Relaxed surfaces of InMgF5 (C2/c)

Miller indices refer to the conventional cell with roughly a = 7.8 Å, b = 7.5 Å, c = 7.4 Å, beta = 121.8°. A slab's termination, or an adsorbate's site, needn't be the most stable one. Unless it was free, the lattice is the bulk crystal's, which may come from another functional.

A (10-1) slab with CO added as an adsorbate (1 C, 30 F, 6 In, 6 Mg and 1 O atoms), relaxed in r2SCAN with the first 29 atoms held:
44
Lattice="7.383 0 0 0 7.6655 0 0 0 24.9221" pbc="T T F"
F 5.677 7.651 6.371
F 0.162 5.518 6.934
F 1.998 7.373 7.012
F 0.448 1.707 7.447
F 5.634 3.316 7.419
F 3.978 5.37 7.423
Mg 7.372 7.443 7.456
In 4.015 7.448 7.601
In 0.223 3.672 7.715
F 3.625 1.806 7.909
Mg 3.933 3.662 8.264
F 2.02 3.888 8.776
F 5.823 7.379 8.855
F 6.884 4.449 9.447
F 3.192 7.049 9.447
F 4.148 4.031 10.372
F 0.457 7.467 10.372
F 6.076 1.832 10.745
F 2.385 2.001 10.745
In 2.354 0 11.211
Mg 6.046 0 11.211
Mg 2.354 3.833 11.211
In 6.046 3.833 11.211
F 2.324 5.665 11.677
F 6.015 5.834 11.677
F 4.252 0.199 12.05
F 0.56 3.634 12.05
F 1.516 0.616 12.975
F 5.208 3.217 12.975
F 6.345 0.312 13.385
F 2.596 3.684 13.596
Mg 0.659 3.82 14.16
F 4.41 5.912 14.357
F 0.931 5.686 14.516
Mg 4.687 0.137 14.624
In 4.378 3.916 14.703
In 0.664 0.081 14.764
F 0.787 2.148 15.084
F 6.365 4.08 15.171
F 4.385 1.962 15.261
F 2.669 7.622 15.381
F 6.302 7.541 15.861
C 3.104 4.652 16.67
O 2.539 5.067 17.541

A (10-1) slab (30 F, 6 In and 6 Mg atoms), relaxed in r2SCAN with the first 29 atoms held:
42
Lattice="7.383 0 0 0 7.6655 0 0 0 24.9221" pbc="T T F"
F 5.677 7.651 6.371
F 0.162 5.518 6.934
F 1.998 7.373 7.012
F 0.448 1.707 7.447
F 5.634 3.316 7.419
F 3.978 5.37 7.423
Mg 7.372 7.443 7.456
In 4.015 7.448 7.601
In 0.223 3.672 7.715
F 3.625 1.806 7.909
Mg 3.933 3.662 8.264
F 2.02 3.888 8.776
F 5.823 7.379 8.855
F 6.884 4.449 9.447
F 3.192 7.049 9.447
F 4.148 4.031 10.372
F 0.457 7.467 10.372
F 6.076 1.832 10.745
F 2.385 2.001 10.745
In 2.354 0 11.211
Mg 6.046 0 11.211
Mg 2.354 3.833 11.211
In 6.046 3.833 11.211
F 2.324 5.665 11.677
F 6.015 5.834 11.677
F 4.252 0.199 12.05
F 0.56 3.634 12.05
F 1.516 0.616 12.975
F 5.208 3.217 12.975
F 6.268 0.287 13.564
F 2.688 3.776 13.65
Mg 0.775 3.998 14.161
F 1.075 5.856 14.503
In 4.486 3.989 14.71
In 0.693 0.213 14.82
Mg 4.721 0.217 14.965
F 0.735 2.29 15
F 6.459 4.336 15.013
F 4.266 5.954 14.977
F 2.71 0.282 15.407
F 4.542 2.141 15.487
F 6.415 0.009 16.048
